Relaxed structures from a DFT study of Ge on S's site in free-standing monolayer 1T-HfS2

They can include metastable forms and reference structures, such as a clean host or a free molecule. Learned potentials proposed many of the starting structures, and made any amorphous part.

A slab (GeHf36S71, charge +2), relaxed in r2SCAN+rVV10:
108
Lattice="21.7999 0 0 -10.8999 18.8793 0 0 0 19" pbc="T T F"
S 1.885 1.009 7.581
S 5.534 1.079 7.821
S 19.972 1.105 7.762
S -0.054 4.177 7.762
S 3.766 4.246 7.757
S 18.011 4.285 7.829
S 10.923 16.642 7.757
S -7.25 16.694 7.822
S 16.317 1.084 7.933
S 1.835 7.345 7.906
S -1.863 7.353 7.934
S -3.605 16.765 7.923
S 7.274 16.764 7.906
S 9.118 1.076 7.978
S 12.716 1.077 8.003
S 7.321 4.227 7.976
S 14.5 4.226 8.034
S 5.485 7.345 7.994
S 16.307 7.356 8.034
S -3.658 10.475 8.003
S 0.001 10.484 7.961
S 3.657 10.481 7.987
S 7.291 10.474 8.038
S -5.456 13.591 7.979
S -1.811 13.619 7.974
S 1.83 13.627 7.981
S 5.469 13.618 7.987
S 9.099 13.603 7.994
S 12.717 13.572 7.976
S 0.017 16.785 7.973
S 3.637 16.783 7.961
S 10.903 4.22 8.056
S 9.099 7.345 8.075
S 12.704 7.349 8.094
S 10.905 10.473 8.075
S 14.514 10.473 8.056
Hf 1.907 3.174 8.884
Hf 10.921 18.788 8.885
Hf 19.773 3.268 9.041
Hf -7.211 18.847 9.056
Hf 18.163 0.002 9.28
Hf 5.515 3.165 9.286
Hf -0.003 6.295 9.28
Hf -5.419 15.716 9.348
Hf 12.733 15.666 9.286
Hf -3.603 18.861 9.348
Hf 16.271 3.142 9.433
Hf 3.642 6.308 9.363
Hf -3.668 6.363 9.434
Hf -1.807 9.447 9.393
Hf 1.817 9.437 9.38
Hf 5.453 9.443 9.446
Hf -3.618 12.582 9.419
Hf 0.011 12.583 9.413
Hf 3.638 12.584 9.423
Hf 7.266 12.581 9.446
Hf -1.798 15.722 9.39
Hf 1.825 15.724 9.413
Hf 5.452 15.733 9.379
Hf 9.074 15.718 9.363
Hf 0.011 18.868 9.419
Hf 3.631 18.867 9.392
Hf 9.099 3.138 9.471
Hf 12.694 3.148 9.479
Hf 7.276 6.306 9.485
Hf 10.897 6.297 9.537
Hf 14.515 6.304 9.522
Hf 9.086 9.438 9.517
Hf 12.712 9.44 9.537
Hf -5.462 9.458 9.479
Hf -7.25 12.576 9.471
Hf 10.893 12.571 9.485
S 3.477 2.055 10.6
S 1.777 5.034 10.605
S -9.125 17.988 10.6
S 9.246 17.97 10.605
S 18.29 2.129 10.686
S -1.782 5.121 10.686
S -5.533 17.879 10.687
S 7.199 2.077 10.802
S 5.392 5.172 10.805
S 0.009 8.31 10.787
S 3.604 8.333 10.833
S -1.803 11.521 10.848
S 1.819 11.508 10.841
S -3.643 14.706 10.825
S 0.004 14.682 10.843
S 3.66 14.696 10.841
S 7.302 14.738 10.832
S -7.283 14.753 10.802
S 10.933 14.77 10.805
S -1.841 17.828 10.825
S 1.838 17.827 10.848
S 5.524 17.863 10.787
S 10.893 2.071 10.898
S 14.559 2.073 10.88
S 9.054 5.22 10.928
S 12.719 5.224 10.949
S 16.386 5.223 10.878
S -3.599 8.381 10.88
S 7.238 8.381 10.921
S 14.552 8.399 10.949
S 5.447 11.539 10.878
S -5.431 11.557 10.899
S 9.077 11.567 10.921
S 12.723 11.575 10.928
S 10.891 8.396 10.968
Ge 1.27 1.366 11.419

A slab (GeHf36S71, net moment 2 μB), relaxed in r2SCAN+rVV10:
108
Lattice="21.7999 0 0 -10.8999 18.8793 0 0 0 19" pbc="T T F"
S 1.84 1.032 7.802
S 19.96 1.039 7.817
S -0.005 4.22 7.811
S 3.649 4.204 7.839
S 10.9 16.765 7.847
S 5.462 1.051 7.867
S 9.087 1.051 7.893
S 12.714 1.052 7.894
S 16.339 1.052 7.872
S 7.27 4.197 7.89
S 10.9 4.197 7.9
S 14.532 4.197 7.892
S 18.158 4.2 7.853
S 5.453 7.344 7.89
S 9.084 7.344 7.902
S 12.716 7.343 7.902
S 16.348 7.343 7.893
S -1.826 7.35 7.872
S 1.824 7.351 7.869
S -3.638 10.49 7.896
S -0.001 10.492 7.889
S 3.638 10.49 7.894
S 7.268 10.488 7.902
S 10.9 10.488 7.904
S 14.532 10.489 7.903
S -5.451 13.63 7.896
S -1.818 13.634 7.897
S 1.817 13.635 7.897
S 5.451 13.631 7.896
S 9.084 13.633 7.895
S 12.716 13.632 7.894
S -7.263 16.769 7.87
S -3.63 16.779 7.888
S 0 16.782 7.896
S 3.631 16.78 7.89
S 7.264 16.771 7.873
Hf 0.002 0.014 9.205
Hf -1.805 3.139 9.23
Hf 1.806 3.143 9.193
Hf 3.632 0.001 9.287
Hf 7.265 0 9.32
Hf 10.9 0.001 9.333
Hf 14.536 0.001 9.323
Hf 18.169 0.002 9.293
Hf 5.439 3.14 9.31
Hf 9.08 3.147 9.332
Hf 12.719 3.146 9.334
Hf 16.358 3.144 9.313
Hf -3.625 6.286 9.315
Hf 0.003 6.293 9.291
Hf 3.627 6.288 9.312
Hf 7.264 6.29 9.33
Hf 10.9 6.293 9.338
Hf 14.537 6.292 9.333
Hf -5.448 9.437 9.335
Hf -1.817 9.437 9.323
Hf 1.816 9.439 9.319
Hf 5.449 9.438 9.335
Hf 9.083 9.44 9.341
Hf 12.717 9.441 9.34
Hf -7.268 12.589 9.338
Hf -3.634 12.586 9.335
Hf 0 12.586 9.332
Hf 3.634 12.587 9.334
Hf 7.269 12.59 9.336
Hf 10.899 12.591 9.335
Hf -9.086 15.742 9.314
Hf -5.451 15.735 9.321
Hf -1.817 15.733 9.332
Hf 1.817 15.733 9.332
Hf 5.452 15.735 9.323
Hf 9.084 15.746 9.319
S 3.583 2.1 10.709
S 18.206 2.097 10.721
S -1.795 5.211 10.72
S 1.796 5.2 10.711
S 0.001 8.375 10.747
S -5.464 17.84 10.745
S 5.463 17.838 10.749
S -9.108 17.874 10.715
S 9.109 17.868 10.717
S 7.25 2.098 10.757
S 10.899 2.099 10.769
S 14.547 2.098 10.76
S 5.434 5.235 10.751
S 9.078 5.242 10.771
S 12.72 5.243 10.772
S 16.363 5.236 10.756
S -3.626 8.379 10.761
S 3.625 8.376 10.758
S 7.263 8.387 10.772
S 10.9 8.39 10.777
S 14.537 8.388 10.773
S -5.45 11.537 10.772
S -1.816 11.532 10.766
S 1.816 11.531 10.765
S 5.45 11.537 10.771
S 9.084 11.542 10.775
S 12.715 11.542 10.774
S -7.274 14.698 10.761
S -3.638 14.688 10.766
S 0 14.684 10.768
S 3.637 14.687 10.766
S 7.273 14.697 10.762
S 10.901 14.702 10.758
S -1.822 17.833 10.765
S 1.821 17.833 10.765
Ge 0.003 2.101 11.198

A slab (GeHf36S71, net moment 2 μB), relaxed in r2SCAN+rVV10:
108
Lattice="21.7999 0 0 -10.8999 18.8793 0 0 0 19" pbc="T T F"
S 1.838 1.03 7.822
S 19.964 1.025 7.811
S 0.006 4.228 7.799
S 3.65 4.203 7.849
S 18.148 4.206 7.837
S 16.339 1.05 7.874
S 5.461 1.051 7.88
S 9.087 1.052 7.903
S 12.713 1.052 7.901
S 7.27 4.198 7.903
S 10.899 4.198 7.911
S 14.529 4.198 7.897
S 5.454 7.342 7.903
S 9.084 7.343 7.916
S 12.714 7.343 7.913
S 16.346 7.344 7.897
S -1.825 7.352 7.871
S 1.829 7.351 7.876
S -3.638 10.49 7.901
S 0.002 10.491 7.895
S 3.64 10.489 7.904
S 7.269 10.487 7.914
S 10.9 10.488 7.917
S 14.531 10.487 7.912
S -5.452 13.631 7.904
S -1.817 13.634 7.904
S 1.819 13.633 7.904
S 5.453 13.63 7.905
S 9.085 13.633 7.906
S 12.716 13.633 7.905
S -7.264 16.77 7.882
S -3.63 16.779 7.898
S 0 16.782 7.904
S 3.632 16.778 7.896
S 7.265 16.767 7.88
S 10.901 16.772 7.864
Hf 0 0.02 9.238
Hf -1.807 3.142 9.184
Hf 1.808 3.141 9.206
Hf 3.632 0.001 9.302
Hf 7.265 0 9.33
Hf 10.901 0 9.341
Hf 14.536 0 9.326
Hf 18.169 0.001 9.295
Hf 5.44 3.142 9.323
Hf 9.081 3.146 9.345
Hf 12.72 3.146 9.342
Hf 16.36 3.142 9.315
Hf -3.625 6.287 9.314
Hf 0 6.291 9.287
Hf 3.626 6.287 9.321
Hf 7.264 6.291 9.346
Hf 14.537 6.29 9.34
Hf -5.449 9.438 9.342
Hf -1.815 9.437 9.326
Hf 1.816 9.437 9.33
Hf 5.45 9.437 9.346
Hf -7.269 12.59 9.346
Hf -3.634 12.585 9.342
Hf 0.001 12.585 9.339
Hf 3.635 12.585 9.343
Hf 7.27 12.59 9.347
Hf 10.901 12.591 9.348
Hf -9.085 15.746 9.327
Hf -5.452 15.733 9.332
Hf -1.817 15.732 9.339
Hf 1.818 15.732 9.338
Hf 5.453 15.734 9.332
Hf 9.087 15.745 9.327
Hf 10.9 6.293 9.352
Hf 9.083 9.44 9.354
Hf 12.717 9.44 9.352
S 3.584 2.103 10.723
S 18.22 2.105 10.711
S -1.793 5.194 10.709
S 1.79 5.199 10.718
S -9.102 17.867 10.732
S 9.101 17.87 10.729
S 7.251 2.096 10.769
S 10.902 2.097 10.778
S 14.552 2.097 10.764
S 5.433 5.234 10.765
S 9.079 5.241 10.784
S 12.724 5.241 10.781
S 16.368 5.234 10.757
S -3.624 8.373 10.764
S -0.001 8.371 10.751
S 3.624 8.375 10.769
S 7.263 8.387 10.786
S 10.901 8.39 10.79
S 14.539 8.386 10.782
S -5.449 11.535 10.779
S -1.815 11.53 10.772
S 1.816 11.531 10.774
S 5.45 11.536 10.782
S 9.084 11.542 10.786
S 12.717 11.542 10.785
S -7.272 14.696 10.772
S -3.636 14.686 10.774
S 0.001 14.683 10.775
S 3.638 14.687 10.774
S 7.273 14.697 10.772
S 10.9 14.702 10.77
S -5.462 17.838 10.757
S -1.82 17.832 10.773
S 1.823 17.833 10.771
S 5.464 17.84 10.753
Ge -0.006 2.102 11.201

A slab (GeHf36S71), relaxed in r2SCAN+rVV10:
108
Lattice="21.7999 0 0 -10.8999 18.8793 0 0 0 19" pbc="T T F"
S 19.873 1.078 7.708
S 1.87 1.117 7.798
S 10.841 16.651 7.85
S 16.282 1.051 7.895
S 18.11 4.2 7.938
S 3.734 4.274 7.929
S -7.256 16.752 7.88
S 5.498 1.086 7.953
S 9.096 1.07 7.998
S 12.695 1.055 7.988
S -0.007 4.142 7.982
S 10.871 4.224 8.038
S 14.47 4.227 7.98
S -1.818 7.315 8.024
S 16.35 7.332 8.023
S -3.634 10.459 8.029
S 0.005 10.462 8.049
S 14.517 10.463 8.041
S -5.451 13.6 7.986
S -1.808 13.606 8.016
S 1.825 13.608 8.048
S 12.698 13.596 8.002
S 7.261 16.744 7.979
S -3.618 16.767 7.962
S 0.005 16.769 8.003
S 3.626 16.757 8.004
S 7.269 4.226 8.052
S 1.834 7.33 8.062
S 5.459 7.359 8.101
S 9.071 7.367 8.102
S 12.689 7.358 8.058
S 3.647 10.475 8.096
S 7.267 10.504 8.124
S 10.876 10.499 8.092
S 5.462 13.611 8.083
S 9.064 13.645 8.086
Hf 10.892 18.874 8.941
Hf 2 3.224 9.181
Hf 18.151 0.043 9.273
Hf 19.918 3.097 9.294
Hf -7.254 18.836 9.308
Hf 14.529 0.008 9.416
Hf 12.745 3.142 9.443
Hf 16.356 3.13 9.352
Hf -0.02 6.256 9.446
Hf 14.516 12.601 9.442
Hf -5.455 15.718 9.379
Hf -1.814 15.723 9.429
Hf -9.09 15.77 9.366
Hf -3.624 18.86 9.385
Hf 0.005 18.877 9.437
Hf 5.526 3.122 9.471
Hf 9.127 3.142 9.471
Hf 3.657 6.345 9.529
Hf 7.28 6.295 9.54
Hf 10.901 6.294 9.508
Hf 14.52 6.279 9.461
Hf 18.136 6.27 9.463
Hf -1.826 9.412 9.471
Hf 1.804 9.436 9.496
Hf 12.715 9.443 9.508
Hf 16.334 9.435 9.473
Hf -3.639 12.569 9.45
Hf -0.005 12.578 9.478
Hf 3.632 12.597 9.512
Hf 10.904 12.613 9.509
Hf 1.818 15.734 9.455
Hf 5.451 15.765 9.46
Hf 9.097 15.772 9.459
Hf 5.468 9.466 9.553
Hf 9.091 9.455 9.558
Hf 7.272 12.62 9.562
S -9.136 17.917 10.648
S 18.067 2.049 10.812
S 3.542 2.08 10.755
S -1.807 5.11 10.828
S 1.806 5.108 10.829
S -7.278 14.72 10.829
S -5.485 17.833 10.795
S 5.483 17.875 10.825
S 9.194 18.085 10.754
S 7.255 2.056 10.889
S 10.896 2.078 10.896
S 14.525 2.079 10.852
S 5.44 5.208 10.93
S 9.09 5.221 10.947
S 12.726 5.225 10.914
S 16.343 5.199 10.866
S -3.638 8.349 10.902
S -0.016 8.33 10.907
S 14.538 8.379 10.919
S -5.453 11.538 10.888
S -1.83 11.517 10.899
S 1.799 11.526 10.933
S 12.731 11.565 10.924
S -3.657 14.691 10.851
S -0.015 14.684 10.89
S 3.63 14.708 10.914
S 7.287 14.763 10.929
S 10.925 14.763 10.889
S -1.835 17.822 10.856
S 1.817 17.833 10.873
S 3.611 8.377 10.97
S 7.264 8.389 10.988
S 10.911 8.388 10.964
S 5.439 11.555 10.983
S 9.1 11.569 10.978
Ge -0.676 1.377 11.292

A slab (GeHf36S71), relaxed in r2SCAN+rVV10:
108
Lattice="21.7999 0 0 -10.8999 18.8793 0 0 0 19" pbc="T T F"
S 19.913 1.011 7.608
S 1.817 1.105 7.772
S 16.271 1.07 7.829
S 0.046 4.168 7.775
S 18.043 4.238 7.781
S 3.779 4.279 7.823
S 7.245 16.708 7.817
S 10.875 16.658 7.769
S 5.484 1.079 7.929
S -1.836 7.342 7.903
S 1.858 7.354 7.928
S 9.079 13.59 7.942
S -7.275 16.768 7.891
S 3.604 16.769 7.937
S 9.088 1.069 7.987
S 12.687 1.07 7.98
S 7.299 4.217 7.993
S 10.902 4.214 8.029
S 14.489 4.216 7.957
S 9.101 7.348 8.044
S 12.711 7.342 8.029
S 16.331 7.343 7.982
S 5.486 7.356 7.991
S -3.649 10.482 7.973
S -0.004 10.488 7.963
S 3.65 10.482 7.977
S 7.284 10.479 8.015
S 10.9 10.481 8.016
S 14.518 10.477 8.009
S -5.461 13.625 7.969
S -1.825 13.631 7.984
S 1.807 13.624 7.971
S 5.45 13.603 7.967
S 12.711 13.619 7.968
S -3.634 16.781 7.962
S -0.014 16.784 7.973
Hf 19.891 3.161 8.927
Hf 10.866 18.796 8.921
Hf 2.029 3.269 9.059
Hf 7.208 18.845 9.107
Hf 16.29 3.155 9.299
Hf -0.001 6.295 9.287
Hf 9.063 15.679 9.288
Hf -7.267 18.877 9.284
Hf 5.537 3.144 9.414
Hf 18.157 6.299 9.375
Hf 3.675 6.369 9.413
Hf -1.817 9.433 9.384
Hf 1.81 9.449 9.385
Hf 16.345 9.441 9.429
Hf 5.467 9.467 9.445
Hf -3.638 12.585 9.418
Hf -0.008 12.585 9.419
Hf 3.622 12.587 9.414
Hf 7.255 12.585 9.438
Hf 10.902 12.578 9.44
Hf 14.53 12.585 9.42
Hf -5.458 15.738 9.378
Hf -1.822 15.728 9.42
Hf 1.804 15.726 9.405
Hf 5.427 15.722 9.355
Hf 12.715 15.724 9.361
Hf -3.63 18.87 9.387
Hf -0.005 18.87 9.425
Hf 3.611 18.865 9.363
Hf 9.115 3.147 9.456
Hf 12.709 3.137 9.456
Hf 7.288 6.306 9.474
Hf 10.904 6.296 9.49
Hf 14.526 6.301 9.458
Hf 9.088 9.443 9.481
Hf 12.713 9.439 9.471
S -1.772 5.044 10.625
S -9.236 17.966 10.619
S 9.116 17.976 10.645
S 18.313 2.05 10.655
S 3.518 2.131 10.697
S 1.79 5.13 10.695
S 5.516 17.866 10.715
S 14.586 2.077 10.813
S 16.396 5.177 10.816
S -3.618 8.337 10.833
S -0.007 8.315 10.797
S -1.824 11.508 10.849
S 1.804 11.518 10.845
S -7.308 14.725 10.823
S -3.666 14.694 10.849
S 3.644 14.699 10.842
S 7.277 14.736 10.799
S 10.864 14.757 10.805
S 1.835 17.828 10.847
S -5.522 17.861 10.793
S 7.242 2.077 10.867
S 10.903 2.079 10.901
S 5.424 5.231 10.85
S 9.081 5.233 10.918
S 12.737 5.228 10.901
S 3.606 8.382 10.861
S 7.255 8.399 10.913
S 10.904 8.397 10.919
S 14.55 8.382 10.9
S -5.455 11.538 10.859
S 5.437 11.552 10.884
S 9.079 11.568 10.885
S 12.714 11.563 10.887
S -0.01 14.678 10.853
S -1.843 17.828 10.851
Ge 20.563 1.371 11.392

A slab (GeHf36S71, net moment 4 μB), relaxed in r2SCAN+rVV10:
108
Lattice="21.7999 0 0 -10.8999 18.8793 0 0 0 19" pbc="T T F"
S 1.807 1.054 7.905
S 5.463 1.062 7.948
S 19.991 1.054 7.907
S -0.001 4.185 7.906
S 3.712 4.242 7.889
S 18.087 4.241 7.893
S 1.834 7.348 7.95
S 10.899 16.691 7.892
S -7.272 16.764 7.949
S 9.089 1.061 7.976
S 12.713 1.061 7.978
S 16.337 1.061 7.952
S 7.283 4.209 7.99
S 10.901 4.208 7.994
S 14.518 4.208 7.992
S -1.834 7.347 7.95
S 5.469 7.35 7.991
S 9.089 7.346 8.016
S 12.712 7.345 8.016
S 16.331 7.349 7.992
S -3.646 10.486 7.977
S 0 10.489 7.952
S 3.646 10.487 7.977
S 7.277 10.483 7.996
S 10.9 10.483 8.017
S 14.523 10.483 7.995
S -5.459 13.625 7.976
S -1.82 13.633 7.965
S 1.821 13.633 7.966
S 5.458 13.626 7.979
S 9.086 13.616 7.993
S 12.713 13.616 7.992
S -3.633 16.782 7.951
S 0.001 16.786 7.966
S 3.634 16.782 7.954
S 7.27 16.765 7.952
Hf 1.928 3.212 9.208
Hf 19.871 3.212 9.211
Hf 10.9 18.751 9.21
Hf 5.488 3.144 9.416
Hf 9.093 3.149 9.43
Hf 12.706 3.149 9.432
Hf 16.311 3.144 9.421
Hf -3.65 6.328 9.42
Hf 0 6.309 9.356
Hf 3.651 6.328 9.418
Hf 7.277 6.298 9.446
Hf 14.524 6.299 9.448
Hf -1.816 9.448 9.392
Hf 1.816 9.448 9.392
Hf 5.457 9.448 9.432
Hf 16.343 9.448 9.432
Hf -7.263 12.577 9.432
Hf -3.631 12.588 9.409
Hf 0 12.589 9.399
Hf 3.631 12.588 9.411
Hf 7.264 12.577 9.433
Hf 10.9 12.576 9.448
Hf -9.062 15.701 9.419
Hf -5.443 15.73 9.391
Hf -1.814 15.732 9.399
Hf 1.814 15.732 9.401
Hf 5.443 15.73 9.395
Hf 9.062 15.702 9.421
Hf -7.253 18.872 9.355
Hf -3.626 18.875 9.391
Hf 0 18.877 9.409
Hf 3.627 18.875 9.394
Hf 7.253 18.872 9.359
Hf 10.9 6.297 9.458
Hf 9.087 9.438 9.459
Hf 12.713 9.438 9.459
S 3.586 2.11 10.774
S 18.215 2.11 10.777
S -1.802 5.197 10.776
S 1.803 5.197 10.775
S 0 8.369 10.82
S -1.812 11.533 10.839
S 1.812 11.533 10.839
S -3.635 14.691 10.838
S -0.001 14.684 10.843
S 3.634 14.69 10.841
S -5.469 17.842 10.819
S -1.824 17.829 10.838
S 1.822 17.829 10.84
S 5.469 17.842 10.823
S -9.116 17.868 10.775
S 9.118 17.867 10.777
S 7.257 2.086 10.86
S 10.899 2.086 10.864
S 14.541 2.087 10.864
S 5.437 5.237 10.854
S 9.079 5.235 10.883
S 12.72 5.236 10.884
S 16.363 5.237 10.857
S -3.619 8.389 10.863
S 3.619 8.389 10.862
S 7.257 8.391 10.884
S 10.9 8.391 10.905
S 14.543 8.392 10.885
S -5.439 11.544 10.864
S 5.439 11.543 10.865
S 9.078 11.545 10.885
S 12.723 11.546 10.885
S -7.26 14.698 10.862
S 7.261 14.697 10.864
S 10.901 14.699 10.857
Ge 0.004 2.097 11.111

A slab (GeHf36S71, charge +1, net moment 1 μB), relaxed in r2SCAN+rVV10:
108
Lattice="21.7999 0 0 -10.8999 18.8793 0 0 0 19" pbc="T T F"
S 19.922 1.008 7.594
S 1.826 1.104 7.773
S 16.276 1.072 7.811
S 0.056 4.17 7.767
S 18.047 4.241 7.758
S 3.787 4.28 7.825
S 10.883 16.646 7.77
S 7.255 16.7 7.817
S 5.483 1.08 7.933
S 14.488 4.223 7.948
S -1.831 7.343 7.894
S 1.865 7.352 7.923
S -7.272 16.766 7.909
S 3.61 16.765 7.917
S 9.086 1.072 7.985
S 12.687 1.072 7.962
S 7.301 4.221 8.007
S 10.901 4.219 8.028
S 12.709 7.348 8.042
S 16.328 7.347 7.977
S 5.493 7.356 8.004
S -3.651 10.483 7.974
S 0.001 10.486 7.951
S 3.659 10.478 7.98
S 7.291 10.478 8.032
S 10.902 10.481 8.047
S 14.516 10.48 8.024
S -5.465 13.623 7.981
S -1.826 13.63 7.975
S 1.814 13.621 7.959
S 5.46 13.596 7.965
S 9.088 13.581 7.962
S 12.71 13.612 7.991
S -3.636 16.781 7.961
S -0.014 16.783 7.961
S 9.102 7.352 8.061
Hf 19.896 3.166 8.902
Hf 10.877 18.789 8.906
Hf 2.033 3.269 9.054
Hf 7.212 18.847 9.078
Hf 3.64 0 9.29
Hf 16.289 3.161 9.275
Hf 0.005 6.295 9.277
Hf 5.427 15.719 9.343
Hf 9.068 15.672 9.29
Hf 3.61 18.863 9.339
Hf 5.537 3.144 9.423
Hf 12.708 3.137 9.445
Hf -3.639 6.304 9.357
Hf 3.676 6.368 9.417
Hf -5.449 9.442 9.432
Hf -1.812 9.435 9.371
Hf 1.813 9.449 9.377
Hf -7.263 12.583 9.44
Hf -3.633 12.585 9.418
Hf -0.005 12.585 9.404
Hf 3.624 12.585 9.406
Hf -9.076 15.719 9.373
Hf -5.45 15.736 9.385
Hf -1.819 15.727 9.409
Hf 1.806 15.725 9.383
Hf -3.626 18.868 9.387
Hf -0.004 18.869 9.408
Hf 9.115 3.148 9.457
Hf 7.291 6.305 9.49
Hf 10.907 6.296 9.502
Hf 14.528 6.304 9.457
Hf 9.091 9.441 9.505
Hf 12.717 9.438 9.493
Hf 5.469 9.464 9.455
Hf 7.256 12.581 9.453
Hf 10.908 12.573 9.47
S 18.318 2.055 10.619
S -1.773 5.042 10.608
S -9.237 17.968 10.619
S 9.121 17.985 10.625
S 3.521 2.133 10.694
S 1.79 5.131 10.688
S 5.524 17.873 10.691
S 14.595 2.078 10.789
S 16.405 5.173 10.796
S -3.606 8.334 10.823
S -0.004 8.315 10.782
S -1.815 11.507 10.837
S 1.807 11.52 10.835
S -7.299 14.73 10.836
S -3.654 14.694 10.843
S -0.001 14.68 10.836
S 3.645 14.703 10.822
S 7.279 14.744 10.798
S 10.866 14.763 10.812
S -1.832 17.828 10.841
S 1.842 17.829 10.821
S -5.515 17.863 10.795
S 7.25 2.077 10.868
S 10.911 2.075 10.885
S 5.425 5.23 10.858
S 9.086 5.228 10.924
S 12.746 5.222 10.899
S 3.606 8.384 10.862
S 7.254 8.398 10.925
S 10.909 8.393 10.938
S 14.561 8.377 10.902
S -5.443 11.535 10.868
S 5.435 11.554 10.885
S 9.078 11.568 10.907
S 12.722 11.561 10.91
Ge 20.543 1.376 11.406

A slab (GeHf36S71, charge +1, net moment 3 μB), relaxed in r2SCAN+rVV10:
108
Lattice="21.7999 0 0 -10.8999 18.8793 0 0 0 19" pbc="T T F"
S 1.806 1.055 7.894
S 5.465 1.065 7.949
S 19.991 1.055 7.894
S -0.001 4.183 7.897
S 3.717 4.244 7.903
S 18.079 4.245 7.904
S 10.899 16.681 7.901
S -7.273 16.758 7.949
S 7.271 16.759 7.949
S 9.089 1.066 7.984
S 12.709 1.067 7.985
S 16.333 1.065 7.951
S 7.286 4.212 8.007
S 10.9 4.213 8.025
S 14.513 4.212 8.009
S -1.84 7.347 7.953
S 1.837 7.348 7.952
S 5.473 7.35 8.007
S 9.092 7.347 8.046
S 12.707 7.347 8.048
S 16.324 7.35 8.01
S -3.654 10.484 7.987
S -0.002 10.488 7.96
S 3.651 10.484 7.985
S 7.282 10.478 8.025
S 10.899 10.477 8.047
S 14.517 10.478 8.027
S -5.464 13.619 7.986
S -1.823 13.631 7.967
S 1.82 13.631 7.967
S 5.461 13.62 7.984
S 9.087 13.609 8.007
S 12.711 13.608 8.007
S -3.633 16.78 7.957
S -0.001 16.787 7.966
S 3.631 16.781 7.957
Hf 1.923 3.21 9.197
Hf 19.872 3.209 9.197
Hf 10.901 18.756 9.192
Hf -7.25 18.867 9.348
Hf 7.248 18.869 9.349
Hf 5.487 3.141 9.423
Hf 9.092 3.148 9.448
Hf 16.307 3.144 9.425
Hf -3.651 6.329 9.426
Hf 0 6.313 9.351
Hf 3.652 6.33 9.425
Hf 5.456 9.448 9.449
Hf -1.817 9.451 9.395
Hf 1.814 9.45 9.392
Hf -3.632 12.587 9.415
Hf -0.001 12.59 9.399
Hf 3.63 12.587 9.414
Hf 7.263 12.577 9.448
Hf -9.063 15.699 9.422
Hf -5.44 15.727 9.392
Hf -1.813 15.729 9.398
Hf 1.812 15.73 9.398
Hf 5.439 15.728 9.391
Hf 9.06 15.702 9.423
Hf -3.624 18.871 9.391
Hf 0 18.875 9.413
Hf 3.623 18.872 9.392
Hf 12.704 3.147 9.45
Hf 7.277 6.298 9.471
Hf 10.899 6.296 9.491
Hf 14.522 6.299 9.475
Hf 9.085 9.437 9.491
Hf 12.712 9.438 9.492
Hf 16.342 9.447 9.452
Hf 10.898 12.574 9.471
Hf 14.536 12.576 9.451
S 3.579 2.106 10.767
S 18.22 2.106 10.767
S -1.799 5.191 10.768
S 1.797 5.192 10.768
S 0 8.368 10.819
S -1.81 11.533 10.841
S 1.809 11.533 10.84
S -3.635 14.692 10.84
S -0.001 14.684 10.837
S 3.633 14.692 10.839
S -5.47 17.841 10.816
S -1.825 17.826 10.839
S 1.823 17.826 10.839
S 5.468 17.841 10.816
S -9.12 17.874 10.765
S 9.118 17.872 10.765
S 7.254 2.079 10.86
S 10.898 2.08 10.877
S 14.543 2.079 10.862
S 5.428 5.231 10.865
S 9.075 5.23 10.908
S 12.721 5.23 10.91
S 16.37 5.231 10.868
S -3.614 8.389 10.865
S 3.612 8.389 10.862
S 7.251 8.391 10.908
S 10.898 8.39 10.93
S 14.547 8.391 10.911
S -5.437 11.546 10.879
S 5.435 11.545 10.876
S 9.074 11.549 10.908
S 12.723 11.549 10.909
S -7.259 14.702 10.861
S 7.257 14.702 10.86
S 10.899 14.708 10.864
Ge -0.001 2.094 11.106
